Relaxed surfaces of Ce4CuO9 (Fmmm)

Miller indices refer to the conventional cell with roughly a = 5.4 Å, b = 16.3 Å, c = 16.5 Å. A slab's termination, or an adsorbate's site, needn't be the most stable one. Unless it was free, the lattice is the bulk crystal's, which may come from another functional.

A (133) slab with H2O added as an adsorbate (Ce32Cu8H2O73), relaxed in r2SCAN with the first 38 atoms held:
115
Lattice="11.5077 0 0 5.7481 10.0913 0 0 0 26.6716" pbc="T T F"
O 7.747 0.049 6.529
O 11.447 0.031 6.515
O 5.741 3.543 6.642
O 7.675 6.918 6.581
O 15.351 6.857 6.576
O 11.509 6.994 6.609
Cu 9.6 0.178 6.676
O 3.82 0.272 6.659
O 13.436 3.598 6.669
O 9.616 3.731 6.703
Ce 5.757 7.974 7.301
Ce 5.779 1.372 7.413
Ce 3.835 4.693 7.365
Ce 7.662 4.759 7.381
Ce 11.542 4.754 7.389
Ce 13.39 8.039 7.392
Ce 9.622 8.11 7.359
Ce 1.901 1.318 7.459
Cu 9.606 2.358 8.036
O 7.667 9.159 8.129
O 3.831 2.468 8.208
O 7.698 2.497 8.174
O 11.514 2.493 8.188
O 5.763 5.803 8.153
O 9.6 5.913 8.179
O 13.421 5.859 8.183
O 15.352 9.066 8.159
O 11.504 9.237 8.188
O 5.772 1.39 9.712
O 9.603 1.403 9.737
O 7.677 4.732 9.687
O 11.514 4.741 9.689
O 3.845 4.757 9.703
O 5.771 8.035 9.657
O 9.584 8.099 9.681
O 13.412 8.117 9.734
O 1.92 1.411 9.756
Cu 7.67 8.216 9.789
Ce 7.67 2.498 10.517
Ce 11.51 2.55 10.534
Ce 3.867 2.554 10.51
Ce 9.586 5.843 10.458
Ce 5.736 5.861 10.52
Ce 13.456 5.899 10.493
Ce 11.484 9.225 10.55
Ce 15.384 9.255 10.487
Cu 1.954 0.173 11.232
O 7.675 6.976 11.249
O 7.675 0.282 11.295
O 11.545 0.311 11.325
O 3.865 0.352 11.346
O 9.589 3.635 11.284
O 5.762 3.659 11.296
O 13.441 3.666 11.297
O 11.495 6.968 11.26
O 15.351 7.021 11.301
O 9.578 5.866 12.82
O 13.405 5.902 12.849
O 11.51 2.544 12.87
O 3.857 2.582 12.887
O 7.675 2.553 12.869
O 5.761 5.928 12.879
Cu 11.488 6.043 12.938
O 7.722 9.348 12.923
O 15.346 9.284 12.86
O 11.538 9.315 12.951
Ce 9.563 3.655 13.647
Ce 13.433 3.68 13.647
Ce 7.722 7.08 13.617
Ce 7.712 0.344 13.655
Ce 11.499 0.321 13.666
Ce 3.878 0.375 13.716
Ce 5.762 3.716 13.654
Ce 15.323 7.047 13.698
O 3.819 4.817 14.436
O 11.479 4.787 14.388
Cu 11.577 8.061 14.431
O 5.776 8.201 14.411
O 1.942 1.507 14.49
O 5.777 1.488 14.488
O 9.6 1.45 14.456
O 7.664 4.824 14.459
O 9.669 8.192 14.517
O 13.472 8.255 14.548
O 7.69 7.123 15.93
O 3.848 0.313 15.988
O 11.551 0.35 15.961
O 7.69 0.409 16.022
O 5.708 3.734 16
O 9.594 3.718 15.97
O 13.396 3.783 16.03
O 11.6 7.096 16.114
O 15.43 7.209 16.052
Cu 3.804 3.895 16.161
Ce 11.412 4.828 16.727
Ce 5.861 8.299 16.746
Ce 1.909 1.473 16.774
Ce 5.785 1.468 16.8
Ce 9.596 1.504 16.803
Ce 7.619 4.861 16.766
Ce 9.602 8.206 16.805
Ce 13.493 8.345 16.918
O 3.797 2.5 17.481
O 11.479 2.556 17.511
O 7.658 2.654 17.53
O 9.544 5.946 17.461
Cu 4.035 6.116 17.621
O 7.701 9.33 17.56
O 11.515 9.4 17.586
O 15.384 9.473 17.598
O 5.874 6.142 17.676
O 13.784 6.426 17.986
H 12.921 5.521 18.908
O 12.105 4.963 19.138
H 12.399 4.106 19.462

A (133) slab with H2O added as an adsorbate (Ce32Cu8H2O73), relaxed in r2SCAN with the first 38 atoms held:
115
Lattice="11.5077 0 0 5.7481 10.0913 0 0 0 26.6716" pbc="T T F"
O 7.747 0.049 6.529
O 11.447 0.031 6.515
O 5.741 3.543 6.642
O 7.675 6.918 6.581
O 15.351 6.857 6.576
O 11.509 6.994 6.609
Cu 9.6 0.178 6.676
O 3.82 0.272 6.659
O 13.436 3.598 6.669
O 9.616 3.731 6.703
Ce 5.757 7.974 7.301
Ce 5.779 1.372 7.413
Ce 3.835 4.693 7.365
Ce 7.662 4.759 7.381
Ce 11.542 4.754 7.389
Ce 13.39 8.039 7.392
Ce 9.622 8.11 7.359
Ce 1.901 1.318 7.459
Cu 9.606 2.358 8.036
O 7.667 9.159 8.129
O 3.831 2.468 8.208
O 7.698 2.497 8.174
O 11.514 2.493 8.188
O 5.763 5.803 8.153
O 9.6 5.913 8.179
O 13.421 5.859 8.183
O 15.352 9.066 8.159
O 11.504 9.237 8.188
O 5.772 1.39 9.712
O 9.603 1.403 9.737
O 7.677 4.732 9.687
O 11.514 4.741 9.689
O 3.845 4.757 9.703
O 5.771 8.035 9.657
O 9.584 8.099 9.681
O 13.412 8.117 9.734
O 1.92 1.411 9.756
Cu 7.67 8.216 9.789
Ce 7.671 2.501 10.518
Ce 11.509 2.549 10.533
Ce 3.866 2.554 10.508
Ce 9.591 5.845 10.467
Ce 5.742 5.86 10.521
Ce 13.46 5.899 10.489
Ce 11.474 9.228 10.544
Ce 15.383 9.255 10.486
Cu 1.93 0.172 11.227
O 7.676 0.279 11.294
O 11.525 0.316 11.326
O 3.838 0.356 11.337
O 9.592 3.637 11.286
O 5.767 3.662 11.303
O 13.443 3.662 11.29
O 7.681 6.969 11.256
O 11.507 6.968 11.268
O 15.357 7.022 11.299
O 9.611 5.866 12.831
O 13.434 5.888 12.845
O 7.683 2.548 12.866
O 11.517 2.548 12.876
O 3.853 2.58 12.886
O 5.773 5.931 12.884
Cu 11.519 6.037 12.945
O 7.679 9.339 12.909
O 15.345 9.275 12.872
O 11.484 9.354 12.916
Ce 7.702 0.355 13.639
Ce 9.592 3.658 13.649
Ce 13.457 3.661 13.638
Ce 7.702 7.062 13.642
Ce 11.49 0.305 13.681
Ce 3.839 0.382 13.706
Ce 5.787 3.723 13.666
Ce 15.31 7.044 13.692
O 3.864 4.81 14.441
O 7.713 4.81 14.429
O 11.539 4.798 14.415
Cu 11.488 8.102 14.359
O 9.6 1.447 14.458
O 1.926 1.475 14.485
O 5.76 1.515 14.493
O 5.763 8.172 14.457
O 9.562 8.204 14.502
O 13.396 8.272 14.482
O 3.845 0.307 15.991
O 11.526 0.348 15.989
O 7.663 0.391 15.987
O 9.633 3.716 15.971
O 13.478 3.726 15.987
O 5.793 3.772 16.049
O 11.506 7.185 16.012
O 15.274 7.219 16.027
O 7.64 7.009 16.05
Cu 3.875 3.883 16.16
Ce 11.589 4.908 16.719
Ce 1.907 1.467 16.789
Ce 5.782 1.465 16.785
Ce 9.626 1.493 16.801
Ce 7.798 4.778 16.781
Ce 9.542 8.196 16.814
Ce 5.754 8.273 16.81
Ce 13.377 8.358 16.836
O 3.863 2.494 17.484
O 7.75 2.585 17.535
O 11.561 2.591 17.503
O 9.686 5.931 17.48
Cu 3.673 6.101 17.582
O 7.684 9.312 17.559
O 11.51 9.398 17.597
O 15.326 9.455 17.587
O 13.346 6.152 17.669
O 5.447 6.383 17.916
H 6.287 5.535 18.915
O 7.105 5.003 19.194
H 6.817 4.174 19.585

A (133) slab with H2O added as an adsorbate (Ce32Cu8H2O73), relaxed in r2SCAN with the first 38 atoms held:
115
Lattice="11.5077 0 0 5.7481 10.0913 0 0 0 26.6716" pbc="T T F"
O 7.747 0.049 6.529
O 11.447 0.031 6.515
O 5.741 3.543 6.642
O 7.675 6.918 6.581
O 15.351 6.857 6.576
O 11.509 6.994 6.609
Cu 9.6 0.178 6.676
O 3.82 0.272 6.659
O 13.436 3.598 6.669
O 9.616 3.731 6.703
Ce 5.757 7.974 7.301
Ce 5.779 1.372 7.413
Ce 3.835 4.693 7.365
Ce 7.662 4.759 7.381
Ce 11.542 4.754 7.389
Ce 13.39 8.039 7.392
Ce 9.622 8.11 7.359
Ce 1.901 1.318 7.459
Cu 9.606 2.358 8.036
O 7.667 9.159 8.129
O 3.831 2.468 8.208
O 7.698 2.497 8.174
O 11.514 2.493 8.188
O 5.763 5.803 8.153
O 9.6 5.913 8.179
O 13.421 5.859 8.183
O 15.352 9.066 8.159
O 11.504 9.237 8.188
O 5.772 1.39 9.712
O 9.603 1.403 9.737
O 7.677 4.732 9.687
O 11.514 4.741 9.689
O 3.845 4.757 9.703
O 5.771 8.035 9.657
O 9.584 8.099 9.681
O 13.412 8.117 9.734
O 1.92 1.411 9.756
Cu 7.67 8.216 9.789
Ce 3.866 2.55 10.509
Ce 7.672 2.5 10.519
Ce 11.509 2.551 10.535
Ce 9.59 5.843 10.463
Ce 5.738 5.861 10.519
Ce 13.458 5.9 10.488
Ce 11.475 9.227 10.549
Ce 15.382 9.257 10.486
Cu 1.938 0.175 11.229
O 7.676 0.282 11.297
O 11.528 0.323 11.331
O 3.85 0.351 11.344
O 9.594 3.634 11.287
O 5.764 3.657 11.296
O 13.442 3.662 11.29
O 7.681 6.971 11.251
O 11.501 6.966 11.261
O 15.353 7.026 11.295
O 9.599 5.862 12.828
O 13.425 5.895 12.84
O 3.852 2.577 12.886
O 7.677 2.559 12.871
O 11.527 2.56 12.889
O 5.762 5.931 12.873
Cu 11.51 6.053 12.945
O 7.688 9.344 12.907
O 11.504 9.326 12.93
O 15.342 9.274 12.876
Ce 7.702 0.352 13.65
Ce 13.451 3.665 13.636
Ce 7.713 7.08 13.621
Ce 11.494 0.314 13.682
Ce 3.86 0.363 13.724
Ce 5.773 3.711 13.65
Ce 9.581 3.666 13.659
Ce 15.312 7.047 13.683
O 9.605 1.461 14.446
O 3.843 4.81 14.433
O 11.529 4.832 14.425
Cu 11.498 8.096 14.411
O 5.777 8.187 14.442
O 1.953 1.462 14.502
O 5.763 1.484 14.483
O 7.677 4.828 14.456
O 9.581 8.195 14.481
O 13.402 8.264 14.522
O 9.619 3.729 15.947
O 3.889 0.257 16.036
O 7.705 0.425 15.991
O 11.514 0.372 15.979
O 5.751 3.724 16.001
O 13.44 3.725 15.98
O 7.678 7.06 16.008
O 15.332 7.231 16.01
Cu 3.841 3.856 16.134
O 11.485 7.213 16.107
Ce 11.552 4.898 16.709
Ce 1.907 1.46 16.788
Ce 5.807 1.468 16.808
Ce 9.623 1.533 16.791
Ce 7.665 4.832 16.758
Ce 5.774 8.265 16.782
Ce 9.499 8.168 16.852
Ce 13.451 8.357 16.873
O 3.825 2.485 17.463
O 11.523 2.627 17.503
O 7.714 2.676 17.535
O 9.603 5.885 17.516
Cu 3.817 6.034 17.501
O 7.636 9.327 17.535
O 15.358 9.442 17.593
O 5.666 6.174 17.654
O 13.476 6.176 17.66
O 11.686 9.506 17.731
H 10.878 8.777 19.09
O 10.073 8.271 19.364
H 10.366 7.424 19.714

A (133) slab with H2O added as an adsorbate (Ce32Cu8H2O73), relaxed in r2SCAN with the first 38 atoms held:
115
Lattice="11.5077 0 0 5.7481 10.0913 0 0 0 26.6716" pbc="T T F"
O 7.747 0.049 6.529
O 11.447 0.031 6.515
O 5.741 3.543 6.642
O 7.675 6.918 6.581
O 15.351 6.857 6.576
O 11.509 6.994 6.609
Cu 9.6 0.178 6.676
O 3.82 0.272 6.659
O 13.436 3.598 6.669
O 9.616 3.731 6.703
Ce 5.757 7.974 7.301
Ce 5.779 1.372 7.413
Ce 3.835 4.693 7.365
Ce 7.662 4.759 7.381
Ce 11.542 4.754 7.389
Ce 13.39 8.039 7.392
Ce 9.622 8.11 7.359
Ce 1.901 1.318 7.459
Cu 9.606 2.358 8.036
O 7.667 9.159 8.129
O 3.831 2.468 8.208
O 7.698 2.497 8.174
O 11.514 2.493 8.188
O 5.763 5.803 8.153
O 9.6 5.913 8.179
O 13.421 5.859 8.183
O 15.352 9.066 8.159
O 11.504 9.237 8.188
O 5.772 1.39 9.712
O 9.603 1.403 9.737
O 7.677 4.732 9.687
O 11.514 4.741 9.689
O 3.845 4.757 9.703
O 5.771 8.035 9.657
O 9.584 8.099 9.681
O 13.412 8.117 9.734
O 1.92 1.411 9.756
Cu 7.67 8.216 9.789
Ce 3.866 2.549 10.505
Ce 7.674 2.501 10.518
Ce 11.505 2.551 10.535
Ce 9.59 5.842 10.463
Ce 5.737 5.862 10.522
Ce 13.459 5.901 10.492
Ce 11.48 9.227 10.546
Ce 15.383 9.254 10.489
Cu 1.936 0.173 11.229
O 7.681 6.971 11.25
O 3.847 0.349 11.34
O 7.683 0.285 11.293
O 11.53 0.319 11.329
O 9.591 3.64 11.288
O 5.765 3.657 11.297
O 13.44 3.66 11.292
O 11.5 6.965 11.264
O 15.353 7.023 11.303
O 9.594 5.869 12.839
O 13.419 5.892 12.845
O 3.854 2.571 12.883
O 7.683 2.557 12.873
O 11.508 2.553 12.879
O 5.768 5.928 12.877
Cu 11.506 6.042 12.944
O 7.687 9.338 12.911
O 11.523 9.338 12.915
O 15.346 9.282 12.873
Ce 7.711 0.35 13.649
Ce 5.778 3.711 13.647
Ce 13.439 3.66 13.631
Ce 7.716 7.081 13.621
Ce 11.488 0.312 13.68
Ce 3.857 0.38 13.707
Ce 9.577 3.664 13.67
Ce 15.316 7.041 13.709
O 3.84 4.796 14.418
O 11.523 4.804 14.414
Cu 11.531 8.097 14.376
O 5.756 8.177 14.444
O 1.92 1.472 14.479
O 5.779 1.477 14.48
O 9.599 1.46 14.469
O 7.671 4.824 14.463
O 9.619 8.24 14.49
O 13.439 8.257 14.519
O 3.843 0.353 16.003
O 7.689 0.402 16.015
O 11.523 0.351 15.984
O 5.74 3.706 15.998
O 9.617 3.747 15.972
O 13.441 3.717 15.989
O 7.711 7.09 15.951
O 11.517 7.152 16.026
Cu 3.837 3.832 16.101
O 15.345 7.173 16.073
Ce 11.532 4.919 16.705
Ce 1.878 1.452 16.776
Ce 5.809 1.452 16.789
Ce 9.607 1.514 16.808
Ce 7.658 4.868 16.762
Ce 5.795 8.243 16.777
Ce 9.571 8.216 16.808
Ce 13.444 8.305 16.874
O 7.697 2.649 17.529
O 11.528 2.597 17.518
O 9.618 5.96 17.511
O 3.83 2.532 17.557
Cu 3.855 5.974 17.573
O 5.801 6.173 17.604
O 7.688 9.324 17.554
O 11.513 9.394 17.582
O 15.349 9.437 17.595
O 13.414 6.198 17.688
H 3.793 3.723 18.564
O 3.746 4.634 19.032
H 2.816 4.751 19.275

A (133) slab with H2O added as an adsorbate (Ce32Cu8H2O73), relaxed in r2SCAN with the first 38 atoms held:
115
Lattice="11.5077 0 0 5.7481 10.0913 0 0 0 26.6716" pbc="T T F"
O 7.747 0.049 6.529
O 11.447 0.031 6.515
O 5.741 3.543 6.642
O 7.675 6.918 6.581
O 15.351 6.857 6.576
O 11.509 6.994 6.609
Cu 9.6 0.178 6.676
O 3.82 0.272 6.659
O 13.436 3.598 6.669
O 9.616 3.731 6.703
Ce 5.757 7.974 7.301
Ce 5.779 1.372 7.413
Ce 3.835 4.693 7.365
Ce 7.662 4.759 7.381
Ce 11.542 4.754 7.389
Ce 13.39 8.039 7.392
Ce 9.622 8.11 7.359
Ce 1.901 1.318 7.459
Cu 9.606 2.358 8.036
O 7.667 9.159 8.129
O 3.831 2.468 8.208
O 7.698 2.497 8.174
O 11.514 2.493 8.188
O 5.763 5.803 8.153
O 9.6 5.913 8.179
O 13.421 5.859 8.183
O 15.352 9.066 8.159
O 11.504 9.237 8.188
O 5.772 1.39 9.712
O 9.603 1.403 9.737
O 7.677 4.732 9.687
O 11.514 4.741 9.689
O 3.845 4.757 9.703
O 5.771 8.035 9.657
O 9.584 8.099 9.681
O 13.412 8.117 9.734
O 1.92 1.411 9.756
Cu 7.67 8.216 9.789
Ce 3.865 2.548 10.504
Ce 7.675 2.504 10.517
Ce 11.504 2.552 10.534
Ce 9.591 5.842 10.464
Ce 5.736 5.86 10.522
Ce 13.46 5.9 10.492
Ce 11.478 9.228 10.545
Ce 15.383 9.253 10.484
Cu 1.937 0.172 11.227
O 7.681 6.97 11.249
O 7.685 0.286 11.289
O 11.53 0.319 11.323
O 3.845 0.353 11.341
O 9.592 3.646 11.289
O 5.763 3.654 11.297
O 13.442 3.656 11.292
O 11.5 6.963 11.266
O 15.353 7.021 11.302
O 13.422 5.883 12.843
O 3.854 2.568 12.891
O 7.686 2.561 12.869
O 11.506 2.556 12.876
O 5.77 5.92 12.875
O 9.597 5.876 12.85
Cu 11.509 6.042 12.948
O 7.686 9.336 12.906
O 11.521 9.344 12.905
O 15.347 9.282 12.867
Ce 7.715 0.348 13.634
Ce 5.781 3.707 13.649
Ce 13.438 3.655 13.633
Ce 7.715 7.085 13.616
Ce 11.484 0.308 13.667
Ce 3.856 0.391 13.713
Ce 9.579 3.667 13.679
Ce 15.315 7.035 13.709
O 3.84 4.786 14.42
O 11.531 4.804 14.419
Cu 11.527 8.107 14.364
O 5.752 8.166 14.435
O 1.903 1.46 14.471
O 5.795 1.469 14.475
O 9.599 1.466 14.461
O 7.668 4.822 14.47
O 13.439 8.245 14.502
O 9.616 8.278 14.5
O 7.723 7.097 15.936
O 11.507 0.334 15.968
O 3.84 0.42 16.028
O 7.704 0.384 15.995
O 5.734 3.686 16.003
O 13.448 3.69 15.994
O 9.622 3.755 15.983
O 11.502 7.161 16.006
Cu 3.837 3.844 16.112
O 15.343 7.15 16.076
Ce 11.545 4.95 16.709
Ce 1.827 1.437 16.768
Ce 5.86 1.441 16.779
Ce 9.606 1.499 16.802
Ce 7.655 4.89 16.762
Ce 5.784 8.225 16.766
Ce 9.571 8.23 16.809
Ce 13.451 8.288 16.856
O 11.531 2.542 17.515
O 7.696 2.608 17.516
O 9.618 5.989 17.51
O 7.677 9.327 17.537
Cu 3.843 5.952 17.599
O 5.84 6.16 17.567
O 13.36 6.185 17.636
O 11.524 9.396 17.563
O 15.349 9.42 17.586
O 3.839 2.561 17.656
H 3.839 3.348 18.332
O 3.82 4.706 18.987
H 2.939 4.801 19.365

A (133) slab with NH3 added as an adsorbate (Ce32Cu8H3NO72), relaxed in r2SCAN with the first 38 atoms held:
116
Lattice="11.5077 0 0 5.7481 10.0913 0 0 0 26.6716" pbc="T T F"
O 7.747 0.049 6.529
O 11.447 0.031 6.515
O 5.741 3.543 6.642
O 7.675 6.918 6.581
O 15.351 6.857 6.576
O 11.509 6.994 6.609
Cu 9.6 0.178 6.676
O 3.82 0.272 6.659
O 13.436 3.598 6.669
O 9.616 3.731 6.703
Ce 5.757 7.974 7.301
Ce 5.779 1.372 7.413
Ce 3.835 4.693 7.365
Ce 7.662 4.759 7.381
Ce 11.542 4.754 7.389
Ce 13.39 8.039 7.392
Ce 9.622 8.11 7.359
Ce 1.901 1.318 7.459
Cu 9.606 2.358 8.036
O 7.667 9.159 8.129
O 3.831 2.468 8.208
O 7.698 2.497 8.174
O 11.514 2.493 8.188
O 5.763 5.803 8.153
O 9.6 5.913 8.179
O 13.421 5.859 8.183
O 15.352 9.066 8.159
O 11.504 9.237 8.188
O 5.772 1.39 9.712
O 9.603 1.403 9.737
O 7.677 4.732 9.687
O 11.514 4.741 9.689
O 3.845 4.757 9.703
O 5.771 8.035 9.657
O 9.584 8.099 9.681
O 13.412 8.117 9.734
O 1.92 1.411 9.756
Cu 7.67 8.216 9.789
Ce 7.671 2.499 10.52
Ce 3.866 2.554 10.509
Ce 11.508 2.55 10.535
Ce 9.588 5.842 10.46
Ce 5.736 5.86 10.52
Ce 13.456 5.899 10.492
Ce 11.482 9.226 10.549
Ce 15.383 9.256 10.486
Cu 1.949 0.174 11.229
O 7.677 6.974 11.249
O 7.676 0.283 11.295
O 11.54 0.313 11.325
O 3.86 0.353 11.343
O 9.59 3.635 11.286
O 5.763 3.658 11.297
O 13.44 3.665 11.296
O 11.497 6.967 11.263
O 15.352 7.023 11.3
O 9.583 5.864 12.824
O 13.412 5.899 12.846
O 11.51 2.546 12.874
O 3.855 2.581 12.887
O 7.676 2.555 12.873
O 5.761 5.926 12.877
Cu 11.495 6.04 12.94
O 7.713 9.349 12.917
O 11.528 9.323 12.941
O 15.344 9.286 12.866
Ce 13.434 3.677 13.648
Ce 7.719 7.081 13.617
Ce 7.708 0.347 13.653
Ce 11.498 0.32 13.669
Ce 3.871 0.375 13.711
Ce 5.764 3.714 13.656
Ce 9.572 3.662 13.659
Ce 15.322 7.048 13.692
O 3.823 4.813 14.441
O 11.494 4.791 14.393
Cu 11.554 8.064 14.417
O 5.781 8.198 14.411
O 1.939 1.499 14.489
O 5.774 1.486 14.487
O 9.598 1.458 14.464
O 7.667 4.823 14.463
O 9.648 8.196 14.504
O 13.449 8.257 14.534
O 7.687 7.108 15.942
O 3.847 0.308 15.988
O 11.546 0.347 15.963
O 7.686 0.41 16.021
O 5.719 3.726 16.002
O 9.609 3.74 15.984
O 13.402 3.765 16.03
O 15.414 7.227 16.025
O 11.564 7.104 16.099
Cu 3.811 3.882 16.16
Ce 1.906 1.465 16.775
Ce 5.783 1.462 16.797
Ce 9.599 1.508 16.803
Ce 11.454 4.843 16.754
Ce 7.628 4.861 16.765
Ce 9.587 8.202 16.802
Ce 5.843 8.291 16.753
Ce 13.476 8.336 16.896
O 3.808 2.492 17.483
O 11.489 2.553 17.518
O 7.673 2.659 17.539
O 9.54 5.961 17.512
Cu 3.974 6.099 17.569
O 7.694 9.325 17.568
O 11.512 9.396 17.599
O 15.378 9.464 17.602
O 5.82 6.148 17.666
O 13.697 6.362 17.861
N 11.807 4.975 19.353
H 12.649 5.552 19.38
H 11.989 4.071 19.767
H 11.056 5.426 19.858

A (133) slab with NH3 added as an adsorbate (Ce32Cu8H3NO72), relaxed in r2SCAN with the first 38 atoms held:
116
Lattice="11.5077 0 0 5.7481 10.0913 0 0 0 26.6716" pbc="T T F"
O 7.747 0.049 6.529
O 11.447 0.031 6.515
O 5.741 3.543 6.642
O 7.675 6.918 6.581
O 15.351 6.857 6.576
O 11.509 6.994 6.609
Cu 9.6 0.178 6.676
O 3.82 0.272 6.659
O 13.436 3.598 6.669
O 9.616 3.731 6.703
Ce 5.757 7.974 7.301
Ce 5.779 1.372 7.413
Ce 3.835 4.693 7.365
Ce 7.662 4.759 7.381
Ce 11.542 4.754 7.389
Ce 13.39 8.039 7.392
Ce 9.622 8.11 7.359
Ce 1.901 1.318 7.459
Cu 9.606 2.358 8.036
O 7.667 9.159 8.129
O 3.831 2.468 8.208
O 7.698 2.497 8.174
O 11.514 2.493 8.188
O 5.763 5.803 8.153
O 9.6 5.913 8.179
O 13.421 5.859 8.183
O 15.352 9.066 8.159
O 11.504 9.237 8.188
O 5.772 1.39 9.712
O 9.603 1.403 9.737
O 7.677 4.732 9.687
O 11.514 4.741 9.689
O 3.845 4.757 9.703
O 5.771 8.035 9.657
O 9.584 8.099 9.681
O 13.412 8.117 9.734
O 1.92 1.411 9.756
Cu 7.67 8.216 9.789
Ce 7.672 2.501 10.519
Ce 3.867 2.551 10.508
Ce 11.508 2.551 10.535
Ce 9.589 5.844 10.464
Ce 5.741 5.862 10.522
Ce 13.459 5.899 10.489
Ce 11.477 9.227 10.549
Ce 15.383 9.256 10.486
Cu 1.939 0.175 11.228
O 7.679 0.283 11.298
O 11.53 0.32 11.329
O 3.85 0.353 11.342
O 9.592 3.635 11.286
O 5.765 3.659 11.298
O 13.443 3.662 11.29
O 7.682 6.972 11.253
O 11.501 6.966 11.263
O 15.355 7.025 11.296
O 9.6 5.863 12.831
O 13.427 5.895 12.841
O 3.855 2.58 12.887
O 7.677 2.56 12.874
O 11.52 2.559 12.881
O 5.764 5.931 12.878
Cu 11.511 6.049 12.946
O 7.692 9.343 12.907
O 11.509 9.33 12.927
O 15.346 9.273 12.876
Ce 7.705 0.351 13.649
Ce 13.451 3.665 13.635
Ce 7.724 7.085 13.635
Ce 11.495 0.315 13.679
Ce 3.856 0.365 13.718
Ce 5.772 3.717 13.652
Ce 9.581 3.664 13.657
Ce 15.318 7.047 13.685
O 9.604 1.457 14.448
O 3.843 4.812 14.439
O 11.529 4.82 14.42
Cu 11.506 8.093 14.402
O 5.787 8.188 14.444
O 1.939 1.471 14.488
O 5.765 1.483 14.486
O 7.678 4.835 14.462
O 9.597 8.208 14.487
O 13.409 8.264 14.52
O 9.617 3.729 15.946
O 3.854 0.287 16.02
O 7.702 0.423 16
O 11.52 0.367 15.98
O 5.752 3.726 16.001
O 13.44 3.724 15.984
O 7.698 7.077 16.02
O 15.345 7.239 16.013
Cu 3.842 3.861 16.144
O 11.499 7.177 16.086
Ce 11.543 4.893 16.709
Ce 1.903 1.465 16.781
Ce 5.796 1.465 16.791
Ce 9.615 1.526 16.795
Ce 7.678 4.84 16.756
Ce 5.794 8.272 16.781
Ce 9.56 8.205 16.878
Ce 13.442 8.346 16.866
O 3.83 2.488 17.479
O 11.518 2.625 17.512
O 7.713 2.671 17.54
O 9.621 5.872 17.531
Cu 3.835 6.05 17.508
O 7.643 9.353 17.582
O 11.592 9.451 17.63
O 15.353 9.451 17.605
O 5.684 6.186 17.671
O 13.496 6.189 17.67
N 9.693 8.192 19.525
H 10.531 8.7 19.787
H 9.749 7.25 19.893
H 8.89 8.653 19.933

A (133) slab with NH3 added as an adsorbate (Ce32Cu8H3NO72), relaxed in r2SCAN with the first 38 atoms held:
116
Lattice="11.5077 0 0 5.7481 10.0913 0 0 0 26.6716" pbc="T T F"
O 7.747 0.049 6.529
O 11.447 0.031 6.515
O 5.741 3.543 6.642
O 7.675 6.918 6.581
O 15.351 6.857 6.576
O 11.509 6.994 6.609
Cu 9.6 0.178 6.676
O 3.82 0.272 6.659
O 13.436 3.598 6.669
O 9.616 3.731 6.703
Ce 5.757 7.974 7.301
Ce 5.779 1.372 7.413
Ce 3.835 4.693 7.365
Ce 7.662 4.759 7.381
Ce 11.542 4.754 7.389
Ce 13.39 8.039 7.392
Ce 9.622 8.11 7.359
Ce 1.901 1.318 7.459
Cu 9.606 2.358 8.036
O 7.667 9.159 8.129
O 3.831 2.468 8.208
O 7.698 2.497 8.174
O 11.514 2.493 8.188
O 5.763 5.803 8.153
O 9.6 5.913 8.179
O 13.421 5.859 8.183
O 15.352 9.066 8.159
O 11.504 9.237 8.188
O 5.772 1.39 9.712
O 9.603 1.403 9.737
O 7.677 4.732 9.687
O 11.514 4.741 9.689
O 3.845 4.757 9.703
O 5.771 8.035 9.657
O 9.584 8.099 9.681
O 13.412 8.117 9.734
O 1.92 1.411 9.756
Cu 7.67 8.216 9.789
Ce 7.674 2.501 10.518
Ce 3.865 2.55 10.505
Ce 11.505 2.55 10.534
Ce 9.59 5.842 10.463
Ce 5.736 5.861 10.522
Ce 13.46 5.901 10.493
Ce 11.48 9.227 10.545
Ce 15.383 9.254 10.489
Cu 1.934 0.172 11.227
O 7.681 6.971 11.25
O 3.845 0.349 11.337
O 7.685 0.285 11.293
O 11.528 0.319 11.327
O 9.592 3.638 11.287
O 5.765 3.657 11.298
O 13.44 3.66 11.292
O 11.501 6.965 11.266
O 15.354 7.023 11.304
O 9.596 5.863 12.836
O 13.421 5.891 12.847
O 3.854 2.572 12.882
O 7.683 2.555 12.872
O 11.509 2.551 12.879
O 5.767 5.926 12.879
Cu 11.507 6.039 12.945
O 7.683 9.339 12.908
O 11.522 9.344 12.912
O 15.346 9.282 12.875
Ce 7.712 0.352 13.647
Ce 13.442 3.66 13.634
Ce 7.715 7.079 13.617
Ce 11.488 0.312 13.68
Ce 3.854 0.376 13.701
Ce 5.776 3.711 13.65
Ce 9.58 3.662 13.667
Ce 15.316 7.039 13.712
O 3.841 4.794 14.426
O 11.526 4.8 14.415
Cu 11.526 8.097 14.366
O 5.755 8.175 14.445
O 1.923 1.472 14.479
O 5.775 1.484 14.481
O 9.599 1.459 14.469
O 7.675 4.819 14.459
O 9.612 8.23 14.474
O 13.436 8.258 14.515
O 3.845 0.326 15.988
O 11.523 0.349 15.985
O 7.687 0.406 16.013
O 5.742 3.719 16.009
O 9.616 3.747 15.972
O 13.444 3.718 15.994
O 7.708 7.08 15.951
O 11.508 7.155 16.015
Cu 3.839 3.837 16.122
O 15.343 7.164 16.08
Ce 11.545 4.922 16.71
Ce 5.8 1.449 16.781
Ce 1.887 1.45 16.776
Ce 9.61 1.512 16.81
Ce 7.678 4.861 16.752
Ce 5.794 8.243 16.777
Ce 9.57 8.212 16.799
Ce 13.436 8.307 16.863
O 3.831 2.491 17.53
O 11.526 2.592 17.522
O 7.699 2.657 17.543
O 9.621 5.956 17.518
Cu 3.84 6 17.61
O 7.691 9.32 17.559
O 11.511 9.392 17.587
O 15.346 9.439 17.603
O 5.809 6.205 17.665
O 13.384 6.209 17.675
H 3.856 3.826 18.785
N 3.857 4.789 19.164
H 3.037 4.928 19.741
H 4.697 4.942 19.709
